Relaxed structures from a DFT study of the coincidence interface of Al3Sc(111) with N-terminated wurtzite AlN(000-1)

They can include metastable forms and reference structures, such as a clean host or a free molecule. Learned potentials proposed many of the starting structures, and made any amorphous part.

A periodic cell (Al133N52Sc27), relaxed in r2SCAN with the first 42 atoms held:
212
Lattice="11.5584 0 0 -5.7792 10.0099 0 0.4357 -1.8215 26.6868" pbc="T T T"
Al 1.78 1.405 1.318
Al 4.687 1.388 1.32
Al -2.556 8.887 1.324
Al 7.614 1.4 1.419
Al 10.503 1.416 1.388
Al 6.117 3.84 1.393
Al 0.305 3.927 1.421
Sc 3.177 3.896 1.417
Al 7.553 6.346 1.423
Al -1.148 6.42 1.394
Al 4.639 6.359 1.357
Al 1.773 6.45 1.355
Sc 0.366 8.942 1.42
Al 3.285 8.886 1.351
Sc 6.151 8.853 1.415
Sc 9.008 3.891 1.507
Al 9.463 2.091 24.745
N 8.093 0.797 24.808
N -0.288 1.554 24.81
N -2.54 3.924 24.812
N 3.678 5.422 24.849
N 10.3 -1.495 24.855
N 1.896 -0.734 24.867
N 5.02 0.044 24.866
N 2.839 2.342 24.927
N 5.932 3.157 24.853
N 0.586 4.606 24.862
N 6.767 6.238 24.929
N -1.651 6.96 24.868
N 1.432 7.695 24.923
Al 8.54 -0.987 25.474
Al 0.093 -0.245 25.464
Al 3.24 0.523 25.462
Al 6.345 1.363 25.459
Al 1.031 2.829 25.488
Al 4.173 3.673 25.47
Al 7.252 4.425 25.482
Al -1.172 5.153 25.466
Al 1.919 5.875 25.468
Al 4.947 6.727 25.464
Al -3.413 7.491 25.463
Al -0.34 8.261 25.459
Al 4.665 9.736 3.748
Al 3.208 2.224 3.767
Sc 6.099 2.192 3.808
Al 9.002 2.222 3.804
Sc 0.339 2.251 3.807
Al -1.14 4.748 3.808
Al 1.753 4.749 3.77
Al 4.645 4.713 3.755
Al 7.525 4.709 3.804
Sc -2.607 7.24 3.814
Al 0.303 7.243 3.753
Sc 3.202 7.231 3.812
Al 6.081 7.214 3.767
Al -4.019 9.739 3.765
Al -1.136 9.732 3.763
Al 1.779 9.731 3.77
Al 0.295 0.561 6.141
Sc 3.181 0.555 6.147
Sc 8.966 0.55 6.147
Al 1.743 3.071 6.149
Sc 0.292 5.58 6.149
Al -4.048 8.063 6.147
Al 6.071 0.557 6.154
Al -1.151 3.069 6.165
Al 4.628 3.052 6.159
Al 7.512 3.055 6.171
Al -2.605 5.564 6.174
Al 3.178 5.567 6.163
Sc 6.061 5.561 6.151
Al -1.16 8.07 6.159
Al 1.74 8.067 6.159
Al 4.622 8.058 6.153
Al 1.708 1.399 8.496
Al 4.607 1.395 8.52
Al 7.493 1.384 8.529
Al 10.374 1.385 8.504
Al 0.277 3.925 8.513
Sc 3.157 3.9 8.548
Al 6.04 3.9 8.539
Al -1.171 6.403 8.544
Al 1.718 6.401 8.547
Al 4.597 6.394 8.543
Al 7.486 6.397 8.54
Al -2.622 8.891 8.529
Sc 0.269 8.899 8.532
Al 3.157 8.889 8.535
Sc 6.044 8.892 8.495
Sc 8.937 3.897 8.561
Sc 0.227 2.282 10.81
Al 4.518 -0.262 10.932
Al 7.451 -0.292 10.929
Al 10.364 -0.259 10.87
Al 1.703 -0.231 10.86
Al 3.13 2.17 10.926
Sc 6.046 2.209 10.893
Al 8.913 2.22 10.927
Al -1.189 4.737 10.942
Al 7.472 4.715 10.945
Sc -2.667 7.202 10.931
Al 0.229 7.232 10.934
Al 6.036 7.273 10.939
Al 1.72 4.715 10.951
Al 4.592 4.702 10.968
Sc 3.148 7.218 10.962
Al 0.309 0.681 13.033
Al 4.503 2.867 13.211
Al -1.349 8.16 13.246
Al -4.153 8.414 13.208
Al 5.874 0.442 13.275
Sc 8.842 0.534 13.332
Al -1.208 3.044 13.252
Al 1.84 2.988 13.25
Al 7.495 3.014 13.277
Al -2.636 5.4 13.325
Al 1.655 8.028 13.286
Al 4.607 8.145 13.295
Sc 0.262 5.537 13.354
Sc 6.097 5.592 13.356
Al 3.214 5.439 13.453
Sc 3.28 0.603 15.148
Sc 0.078 -0.431 15.522
Sc -3.102 7.267 15.474
Sc 0.064 8.54 15.54
Al 6.513 1.565 15.602
Al 0.665 2.749 15.575
Al 4.658 3.861 15.564
Al 1.886 6.225 15.641
Al 9.443 2.153 15.695
Al 7.484 4.339 15.666
Al -1.249 4.853 15.673
Al 4.828 6.711 15.663
Al 3.004 8.854 15.677
N 3.284 0.574 17.357
N 4.195 3.664 17.437
N 6.422 1.326 17.543
N 1.036 2.869 17.488
N -3.366 7.462 17.54
N 8.608 -0.989 17.63
N 0.166 -0.239 17.608
N 9.485 2.063 17.64
N 7.297 4.412 17.609
N -1.168 5.152 17.597
N 1.936 5.93 17.559
N 5.042 6.691 17.587
N -0.278 8.267 17.585
Al 1.98 -0.726 18.016
Al 5.029 0.07 18.036
Al 2.839 2.356 17.954
Al 8.17 0.791 18.132
Al -0.285 1.558 18.091
Al 5.958 3.13 18.069
Al -2.5 3.869 18.127
Al 0.616 4.652 18.07
Al 3.705 5.419 18.082
Al 6.834 6.206 18.078
Al -1.586 6.964 18.101
Al 1.498 7.73 18.106
Al 4.605 8.491 18.112
N 1.962 -0.726 19.942
N 5.029 0.055 19.949
N 2.834 2.348 19.891
N -0.288 1.581 20.018
N 5.921 3.126 19.968
N -2.513 3.876 20.049
N 0.609 4.645 19.977
N 3.703 5.412 19.984
N 6.819 6.213 19.98
N -1.62 6.964 19.994
N 1.479 7.722 19.998
N 4.595 8.493 20.008
N 8.151 0.807 20.052
Al 8.591 -1.017 20.524
Al 0.172 -0.241 20.483
Al 3.262 0.565 20.501
Al 6.349 1.331 20.509
Al 1.074 2.859 20.497
Al 4.143 3.621 20.512
Al 7.248 4.421 20.509
Al -1.161 5.175 20.514
Al 1.926 5.931 20.528
Al 5.041 6.7 20.525
Al -3.4 7.487 20.509
Al -0.297 8.262 20.507
Al 9.492 2.085 20.566
N 8.562 -1.027 22.421
N 0.154 -0.252 22.392
N 3.246 0.558 22.412
N 6.328 1.333 22.404
N 1.081 2.852 22.402
N 4.141 3.624 22.413
N 7.231 4.438 22.411
N -1.166 5.19 22.411
N 1.914 5.929 22.427
N 5.022 6.707 22.427
N -3.416 7.48 22.421
N -0.306 8.263 22.42
N 9.479 2.088 22.559
Al 8.057 0.736 22.901
Al -0.199 1.538 22.903
Al -2.55 3.993 22.903
Al 10.347 -1.51 22.96
Al 1.923 -0.741 22.963
Al 5.014 0.041 22.965
Al 2.84 2.346 23
Al 5.918 3.138 22.964
Al 0.599 4.637 22.97
Al 3.692 5.421 22.96
Al 6.788 6.227 22.994
Al -1.635 6.979 22.963
Al 1.452 7.706 22.991

A periodic cell (Al133N52Sc27), relaxed in r2SCAN with the first 42 atoms held:
212
Lattice="11.5584 0 0 -5.7792 10.0099 0 0.4357 -1.8215 26.6868" pbc="T T T"
Al 1.78 1.405 1.318
Al 4.687 1.388 1.32
Al -2.556 8.887 1.324
Al 7.614 1.4 1.419
Al 10.503 1.416 1.388
Al 6.117 3.84 1.393
Al 0.305 3.927 1.421
Sc 3.177 3.896 1.417
Al 7.553 6.346 1.423
Al -1.148 6.42 1.394
Al 4.639 6.359 1.357
Al 1.773 6.45 1.355
Sc 0.366 8.942 1.42
Al 3.285 8.886 1.351
Sc 6.151 8.853 1.415
Sc 9.008 3.891 1.507
Al 9.463 2.091 24.745
N 8.093 0.797 24.808
N -0.288 1.554 24.81
N -2.54 3.924 24.812
N 3.678 5.422 24.849
N 10.3 -1.495 24.855
N 1.896 -0.734 24.867
N 5.02 0.044 24.866
N 2.839 2.342 24.927
N 5.932 3.157 24.853
N 0.586 4.606 24.862
N 6.767 6.238 24.929
N -1.651 6.96 24.868
N 1.432 7.695 24.923
Al 8.54 -0.987 25.474
Al 0.093 -0.245 25.464
Al 3.24 0.523 25.462
Al 6.345 1.363 25.459
Al 1.031 2.829 25.488
Al 4.173 3.673 25.47
Al 7.252 4.425 25.482
Al -1.172 5.153 25.466
Al 1.919 5.875 25.468
Al 4.947 6.727 25.464
Al -3.413 7.491 25.463
Al -0.34 8.261 25.459
Al 4.669 4.709 3.746
Al 4.688 9.734 3.747
Sc 0.364 2.245 3.808
Al 3.233 2.218 3.761
Sc 6.125 2.189 3.806
Al 9.03 2.219 3.803
Al -1.115 4.744 3.805
Al 1.774 4.745 3.766
Al 7.549 4.708 3.801
Sc -2.583 7.237 3.808
Al 0.327 7.239 3.751
Sc 3.228 7.227 3.808
Al 6.105 7.211 3.763
Al -3.995 9.735 3.761
Al -1.111 9.728 3.762
Al 1.803 9.725 3.767
Al 6.12 0.541 6.142
Sc 9.014 0.543 6.144
Al 0.341 0.557 6.145
Sc 3.226 0.552 6.14
Al 4.672 3.045 6.144
Al 1.781 3.06 6.142
Sc 0.337 5.569 6.145
Al 3.218 5.56 6.147
Sc 6.102 5.554 6.137
Al -4.004 8.06 6.143
Al -1.111 8.064 6.148
Al 4.667 8.057 6.148
Al 7.565 3.048 6.165
Al -1.104 3.057 6.169
Al -2.558 5.552 6.163
Al 1.785 8.06 6.153
Al 1.767 1.398 8.504
Al 4.67 1.385 8.507
Al 7.57 1.368 8.519
Al 10.446 1.381 8.534
Al 0.341 3.896 8.531
Sc 3.219 3.892 8.496
Al 6.108 3.889 8.511
Al -1.097 6.387 8.523
Al 1.777 6.393 8.534
Al 4.655 6.392 8.515
Al 7.549 6.386 8.507
Al -2.561 8.889 8.508
Sc 0.332 8.89 8.521
Al 3.225 8.89 8.535
Sc 6.107 8.896 8.499
Sc 9.008 3.885 8.555
Sc -2.571 7.175 10.846
Al 4.609 -0.287 10.921
Al 7.542 -0.309 10.923
Al 10.471 -0.272 10.919
Al 1.806 -0.233 10.873
Sc 0.325 2.25 10.918
Al 3.246 2.172 10.866
Sc 6.158 2.19 10.86
Al 9.012 2.201 10.941
Al -1.091 4.712 10.947
Al 1.81 4.693 10.929
Al 4.682 4.693 10.876
Al 7.565 4.698 10.909
Al 0.312 7.217 10.922
Sc 3.231 7.216 10.94
Al 6.122 7.241 10.865
Al 4.708 2.892 13.11
Al -4.093 8.295 13.056
Al 5.956 0.396 13.245
Al -1.354 8.149 13.236
Sc 8.937 0.533 13.337
Al 0.434 0.672 13.326
Al 2.037 2.932 13.257
Al 7.57 3.022 13.301
Al -2.572 5.449 13.317
Al 3.325 5.519 13.292
Sc 6.158 5.587 13.254
Al 1.744 8.024 13.284
Al 4.733 8.142 13.331
Al -1.119 3.041 13.364
Sc 0.38 5.511 13.367
Sc 3.146 0.574 15.177
Sc 3.871 3.83 15.52
Sc -3.313 7.334 15.49
Sc 0.091 8.503 15.525
Al 0.152 -0.558 15.638
Al 6.38 1.624 15.559
Al 0.809 2.917 15.567
Al 9.277 2.24 15.657
Al 7.393 4.415 15.652
Al -1.296 4.882 15.659
Al 2.009 6.232 15.655
Al 4.947 6.692 15.673
Al 3.048 8.87 15.665
N 3.235 0.558 17.384
N 0.107 -0.212 17.55
N 6.369 1.338 17.506
N 0.972 2.867 17.502
N 8.6 -0.977 17.602
N 9.446 2.08 17.58
N 4.107 3.651 17.584
N 7.235 4.41 17.598
N -1.2 5.165 17.58
N 1.917 5.952 17.592
N 5.031 6.706 17.621
N -3.396 7.455 17.573
N -0.296 8.272 17.568
Al 1.927 -0.731 18.004
Al 4.991 0.069 18.029
Al 2.776 2.327 18.012
Al 8.13 0.806 18.096
Al -0.343 1.57 18.081
Al 5.888 3.138 18.071
Al -2.546 3.883 18.102
Al 0.582 4.671 18.073
Al 3.685 5.442 18.126
Al 6.806 6.202 18.104
Al -1.614 6.975 18.09
Al 1.48 7.745 18.107
Al 4.585 8.5 18.119
N 1.917 -0.724 19.937
N 5.002 0.057 19.945
N 2.784 2.333 19.931
N 8.124 0.815 20.023
N -0.327 1.582 20.008
N 5.901 3.122 19.977
N -2.538 3.88 20.03
N 0.583 4.652 19.979
N 3.681 5.432 20.02
N 6.8 6.208 20
N -1.637 6.971 19.989
N 1.46 7.74 19.998
N 4.576 8.506 20.011
Al 8.571 -1.003 20.523
Al 0.144 -0.233 20.5
Al 3.23 0.556 20.507
Al 6.325 1.333 20.506
Al 1.035 2.862 20.506
Al 4.115 3.62 20.5
Al 7.225 4.415 20.514
Al -1.187 5.181 20.511
Al 1.902 5.943 20.533
Al 5.024 6.709 20.537
Al -3.421 7.489 20.504
Al -0.317 8.268 20.508
Al 9.46 2.091 20.562
N 8.55 -1.019 22.42
N 0.141 -0.247 22.4
N 3.233 0.553 22.416
N 6.317 1.33 22.403
N 1.059 2.855 22.407
N 4.127 3.624 22.411
N 7.22 4.437 22.415
N -1.183 5.191 22.408
N 1.897 5.934 22.431
N 5.012 6.715 22.435
N -3.427 7.483 22.42
N -0.318 8.264 22.42
N 9.464 2.09 22.554
Al 8.044 0.739 22.906
Al -0.212 1.541 22.907
Al -2.563 3.995 22.907
Al 10.335 -1.506 22.963
Al 1.913 -0.741 22.967
Al 5.003 0.041 22.966
Al 2.827 2.346 22.995
Al 5.904 3.138 22.962
Al 0.584 4.641 22.971
Al 3.68 5.422 22.956
Al 6.779 6.229 22.993
Al -1.646 6.981 22.962
Al 1.44 7.71 22.991

A periodic cell (Al133N52Sc27), relaxed in r2SCAN with the first 42 atoms held:
212
Lattice="11.5584 0 0 -5.7792 10.0099 0 0.4357 -1.8215 26.6868" pbc="T T T"
Al 1.78 1.405 1.318
Al 4.687 1.388 1.32
Al -2.556 8.887 1.324
Al 7.614 1.4 1.419
Al 10.503 1.416 1.388
Al 6.117 3.84 1.393
Al 0.305 3.927 1.421
Sc 3.177 3.896 1.417
Al 7.553 6.346 1.423
Al -1.148 6.42 1.394
Al 4.639 6.359 1.357
Al 1.773 6.45 1.355
Sc 0.366 8.942 1.42
Al 3.285 8.886 1.351
Sc 6.151 8.853 1.415
Sc 9.008 3.891 1.507
Al 9.463 2.091 24.745
N 8.093 0.797 24.808
N -0.288 1.554 24.81
N -2.54 3.924 24.812
N 3.678 5.422 24.849
N 10.3 -1.495 24.855
N 1.896 -0.734 24.867
N 5.02 0.044 24.866
N 2.839 2.342 24.927
N 5.932 3.157 24.853
N 0.586 4.606 24.862
N 6.767 6.238 24.929
N -1.651 6.96 24.868
N 1.432 7.695 24.923
Al 8.54 -0.987 25.474
Al 0.093 -0.245 25.464
Al 3.24 0.523 25.462
Al 6.345 1.363 25.459
Al 1.031 2.829 25.488
Al 4.173 3.673 25.47
Al 7.252 4.425 25.482
Al -1.172 5.153 25.466
Al 1.919 5.875 25.468
Al 4.947 6.727 25.464
Al -3.413 7.491 25.463
Al -0.34 8.261 25.459
Al 0.335 7.239 3.749
Al 4.697 9.736 3.745
Sc 0.371 2.247 3.808
Al 3.239 2.221 3.762
Sc 6.132 2.19 3.806
Al 9.036 2.22 3.8
Al -1.109 4.746 3.806
Al 1.785 4.745 3.769
Al 4.675 4.71 3.751
Al 7.555 4.708 3.804
Sc -2.576 7.238 3.81
Sc 3.237 7.23 3.808
Al 6.113 7.211 3.766
Al -3.987 9.737 3.762
Al -1.105 9.729 3.762
Al 1.812 9.727 3.763
Al 6.131 0.549 6.144
Sc 9.028 0.545 6.137
Al 0.357 0.56 6.146
Sc 3.239 0.554 6.141
Al 1.802 3.066 6.144
Al 4.681 3.051 6.148
Sc 0.352 5.571 6.146
Sc 6.117 5.554 6.146
Al -3.99 8.059 6.144
Al -1.102 8.063 6.147
Al 1.798 8.06 6.149
Al 4.685 8.054 6.148
Al -1.093 3.064 6.166
Al 7.58 3.055 6.164
Al -2.546 5.561 6.17
Al 3.237 5.562 6.153
Al 1.795 1.389 8.508
Al 4.691 1.384 8.509
Al 7.583 1.381 8.508
Al 10.467 1.382 8.513
Al 0.36 3.908 8.521
Sc 3.245 3.889 8.521
Al 6.127 3.903 8.524
Al -1.089 6.393 8.536
Al 1.798 6.394 8.536
Al 4.685 6.389 8.535
Al 7.566 6.393 8.533
Al -2.543 8.878 8.506
Sc 0.351 8.887 8.502
Al 3.246 8.881 8.516
Sc 6.13 8.887 8.499
Sc 9.02 3.896 8.557
Sc 6.18 2.232 10.846
Al 4.629 -0.282 10.881
Al 7.557 -0.283 10.867
Al 10.484 -0.257 10.879
Al 1.826 -0.237 10.869
Al 3.275 2.172 10.923
Al 9.037 2.237 10.91
Sc 0.354 2.273 10.863
Al -1.082 4.739 10.942
Al 1.828 4.721 10.924
Al 4.704 4.707 10.925
Al 7.574 4.745 10.949
Sc -2.559 7.202 10.921
Al 0.331 7.239 10.92
Sc 3.245 7.234 10.942
Al 6.141 7.267 10.932
Al 5.979 0.356 13.066
Al 0.467 0.666 13.116
Al 4.731 2.799 13.239
Al 2.012 2.996 13.246
Sc 8.97 0.572 13.255
Al -1.076 3.077 13.303
Al 7.672 3.085 13.315
Sc 0.399 5.509 13.335
Al 3.291 5.544 13.29
Al -1.251 8.085 13.33
Al 1.699 8.071 13.33
Al 4.67 8.168 13.291
Al -4.003 8.349 13.258
Al -2.523 5.555 13.37
Sc 6.15 5.621 13.374
Sc 3.261 0.477 15.178
Sc 0.073 -0.526 15.533
Sc 6.418 1.509 15.508
Sc 3.696 3.868 15.529
Al 0.736 2.703 15.559
Al -3.421 7.263 15.552
Al -0.025 8.469 15.622
Al 8.625 -1.024 15.685
Al 9.374 2.206 15.659
Al 7.531 4.46 15.659
Al -1.245 4.917 15.651
Al 1.905 6.255 15.653
Al 4.708 6.676 15.658
N 3.232 0.541 17.384
N 0.986 2.857 17.504
N -3.428 7.442 17.48
N -0.318 8.235 17.522
N 8.559 -0.965 17.642
N 0.115 -0.241 17.607
N 6.358 1.365 17.599
N 9.456 2.078 17.609
N 4.092 3.645 17.571
N 7.237 4.411 17.578
N -1.196 5.158 17.57
N 1.881 5.963 17.581
N 4.991 6.714 17.596
Al 1.93 -0.742 18.017
Al 5.001 0.052 18.005
Al 2.777 2.307 18.026
Al 8.122 0.824 18.136
Al -0.333 1.557 18.096
Al 5.875 3.156 18.096
Al -2.541 3.878 18.102
Al 0.576 4.658 18.071
Al 3.656 5.444 18.116
Al 6.771 6.201 18.07
Al -1.64 6.957 18.051
Al 1.446 7.752 18.113
Al 4.549 8.501 18.126
N 1.924 -0.745 19.939
N 4.996 0.036 19.937
N 2.785 2.323 19.939
N -0.325 1.579 20.022
N 5.891 3.141 19.992
N -2.543 3.883 20.03
N 0.577 4.645 19.978
N 3.665 5.43 20.01
N 6.788 6.213 19.972
N -1.659 6.969 19.96
N 1.437 7.736 20.003
N 4.558 8.498 20.018
N 8.126 0.82 20.054
Al 8.556 -1.006 20.528
Al 0.139 -0.243 20.488
Al 3.233 0.542 20.507
Al 6.315 1.332 20.49
Al 1.034 2.858 20.51
Al 4.105 3.623 20.508
Al 7.221 4.424 20.515
Al -1.194 5.181 20.503
Al 1.889 5.942 20.533
Al 5.012 6.706 20.534
Al -3.43 7.478 20.515
Al -0.336 8.26 20.513
Al 9.462 2.094 20.57
N 8.542 -1.023 22.424
N 0.139 -0.252 22.394
N 3.229 0.549 22.417
N 6.308 1.33 22.396
N 1.058 2.854 22.41
N 4.121 3.625 22.416
N 7.218 4.441 22.415
N -1.186 5.193 22.403
N 1.892 5.933 22.431
N 5.008 6.71 22.432
N -3.432 7.476 22.422
N -0.328 8.259 22.422
N 9.463 2.093 22.56
Al 8.038 0.741 22.9
Al -0.214 1.538 22.905
Al -2.565 3.996 22.907
Al 10.33 -1.508 22.961
Al 1.908 -0.744 22.966
Al 4.999 0.04 22.966
Al 2.824 2.344 22.996
Al 5.901 3.137 22.958
Al 0.581 4.639 22.97
Al 3.675 5.421 22.958
Al 6.773 6.226 22.998
Al -1.651 6.977 22.967
Al 1.435 7.708 22.992

A periodic cell (Al133N52Sc27), relaxed in r2SCAN with the first 42 atoms held:
212
Lattice="11.5584 0 0 -5.7792 10.0099 0 0.4357 -1.8215 26.6868" pbc="T T T"
Al 1.78 1.405 1.318
Al 4.687 1.388 1.32
Al -2.556 8.887 1.324
Al 7.614 1.4 1.419
Al 10.503 1.416 1.388
Al 6.117 3.84 1.393
Al 0.305 3.927 1.421
Sc 3.177 3.896 1.417
Al 7.553 6.346 1.423
Al -1.148 6.42 1.394
Al 4.639 6.359 1.357
Al 1.773 6.45 1.355
Sc 0.366 8.942 1.42
Al 3.285 8.886 1.351
Sc 6.151 8.853 1.415
Sc 9.008 3.891 1.507
Al 9.463 2.091 24.745
N 8.093 0.797 24.808
N -0.288 1.554 24.81
N -2.54 3.924 24.812
N 3.678 5.422 24.849
N 10.3 -1.495 24.855
N 1.896 -0.734 24.867
N 5.02 0.044 24.866
N 2.839 2.342 24.927
N 5.932 3.157 24.853
N 0.586 4.606 24.862
N 6.767 6.238 24.929
N -1.651 6.96 24.868
N 1.432 7.695 24.923
Al 8.54 -0.987 25.474
Al 0.093 -0.245 25.464
Al 3.24 0.523 25.462
Al 6.345 1.363 25.459
Al 1.031 2.829 25.488
Al 4.173 3.673 25.47
Al 7.252 4.425 25.482
Al -1.172 5.153 25.466
Al 1.919 5.875 25.468
Al 4.947 6.727 25.464
Al -3.413 7.491 25.463
Al -0.34 8.261 25.459
Al 4.685 4.736 3.75
Al 1.803 -0.25 3.764
Al 4.686 -0.258 3.767
Al 10.488 -0.251 3.752
Al 3.25 2.244 3.765
Sc 6.145 2.214 3.805
Al 9.048 2.243 3.807
Sc 0.381 2.27 3.812
Al 7.568 4.735 3.806
Al -1.099 4.77 3.805
Al 1.793 4.77 3.768
Al 6.125 7.237 3.771
Sc -2.564 7.264 3.811
Al 0.345 7.263 3.755
Sc 3.247 7.256 3.812
Al 1.822 9.749 3.769
Sc 3.256 0.6 6.147
Al 6.154 0.587 6.149
Sc 9.052 0.589 6.148
Al 1.814 3.107 6.147
Al 4.704 3.097 6.141
Sc 6.138 5.603 6.148
Al 0.375 0.601 6.159
Al -1.072 3.106 6.175
Al 7.599 3.094 6.164
Al -2.524 5.609 6.173
Sc 0.372 5.613 6.151
Al 3.254 5.611 6.153
Al -3.967 8.106 6.155
Al -1.084 8.108 6.161
Al 1.819 8.107 6.164
Al 4.703 8.102 6.16
Al 7.627 1.429 8.512
Al 10.497 1.444 8.544
Al 1.819 1.457 8.529
Al 4.724 1.453 8.495
Al 0.383 3.96 8.54
Sc 3.266 3.962 8.495
Al 6.157 3.965 8.504
Al -1.056 6.461 8.541
Al 1.826 6.464 8.544
Al 4.706 6.464 8.536
Al 7.597 6.46 8.531
Al -2.509 8.955 8.522
Sc 0.385 8.958 8.548
Al 3.271 8.953 8.548
Sc 6.159 8.959 8.534
Sc 9.051 3.953 8.562
Sc 6.23 2.293 10.806
Al 1.88 -0.15 10.935
Al 4.68 -0.164 10.927
Al 10.515 -0.184 10.936
Sc 0.379 2.339 10.93
Al 3.313 2.272 10.858
Al 9.064 2.292 10.942
Al -1.064 4.811 10.946
Al 1.868 4.776 10.938
Al 4.74 4.796 10.868
Al 7.612 4.812 10.927
Sc -2.523 7.3 10.898
Al 6.167 7.333 10.932
Al 7.589 -0.217 10.952
Al 0.363 7.314 10.969
Sc 3.264 7.307 10.965
Al 4.799 3.021 13.022
Al 2.169 3.02 13.21
Al 7.606 3.149 13.249
Al -1.184 8.307 13.217
Al 6.031 0.546 13.251
Al 0.546 0.719 13.252
Al -1.192 3.21 13.33
Al -2.547 5.634 13.281
Al 3.336 5.579 13.294
Sc 6.189 5.714 13.332
Al 4.714 8.196 13.293
Al -3.97 8.336 13.275
Sc 9.027 0.634 13.354
Sc 0.384 5.564 13.354
Al 1.691 8.138 13.461
Sc 3.256 0.494 15.147
Sc 0.661 2.676 15.489
Sc 3.966 3.774 15.51
Sc 0.176 -0.692 15.553
Al 6.444 1.662 15.578
Al -3.287 7.228 15.584
Al -0.377 7.68 15.563
Al 9.21 2.272 15.679
Al 7.307 4.375 15.688
Al -1.378 4.981 15.666
Al 1.984 6.1 15.662
Al 4.744 6.617 15.665
Al 3.035 8.907 15.651
N 3.236 0.498 17.358
N -0.328 8.174 17.437
N 6.353 1.29 17.493
N -3.462 7.423 17.516
N 8.543 -1.009 17.577
N 0.114 -0.263 17.609
N 9.426 2.059 17.605
N 0.957 2.807 17.562
N 4.083 3.607 17.586
N 7.207 4.395 17.63
N -1.231 5.116 17.61
N 1.871 5.922 17.587
N 4.986 6.678 17.609
Al 1.929 -0.763 18.038
Al 5.002 -0.008 17.957
Al 2.764 2.278 18.011
Al 8.104 0.774 18.094
Al -0.365 1.521 18.127
Al 5.865 3.097 18.066
Al -2.575 3.853 18.127
Al 0.553 4.618 18.083
Al 3.649 5.401 18.112
Al 6.754 6.179 18.101
Al -1.677 6.918 18.067
Al 1.435 7.716 18.078
Al 4.54 8.468 18.113
N 4.999 0.003 19.898
N 2.781 2.291 19.934
N 1.916 -0.761 19.951
N 8.108 0.788 20.021
N -0.35 1.551 20.039
N 5.884 3.09 19.974
N -2.559 3.858 20.049
N 0.566 4.627 19.987
N 3.658 5.403 20.01
N 6.775 6.194 19.997
N -1.666 6.954 19.967
N 1.425 7.717 19.975
N 4.542 8.48 20.007
Al 8.542 -1.027 20.521
Al 0.126 -0.266 20.493
Al 3.235 0.521 20.501
Al 6.307 1.298 20.492
Al 1.027 2.833 20.497
Al 4.1 3.592 20.495
Al 7.201 4.394 20.51
Al -1.204 5.159 20.506
Al 1.881 5.921 20.525
Al 4.996 6.686 20.534
Al -3.44 7.46 20.523
Al -0.339 8.238 20.513
Al 9.439 2.068 20.572
N 8.535 -1.034 22.418
N 0.133 -0.267 22.397
N 3.232 0.534 22.412
N 6.304 1.311 22.393
N 1.054 2.84 22.404
N 4.118 3.611 22.409
N 7.205 4.424 22.413
N -1.193 5.182 22.405
N 1.887 5.924 22.426
N 4.999 6.7 22.433
N -3.435 7.464 22.428
N -0.33 8.247 22.419
N 9.452 2.077 22.56
Al 8.034 0.727 22.907
Al -0.219 1.527 22.901
Al -2.575 3.985 22.903
Al 10.325 -1.519 22.962
Al 1.906 -0.754 22.966
Al 4.996 0.027 22.97
Al 2.821 2.333 22.992
Al 5.894 3.124 22.959
Al 0.577 4.627 22.966
Al 3.67 5.409 22.955
Al 6.765 6.214 22.995
Al -1.655 6.966 22.968
Al 1.432 7.696 22.994
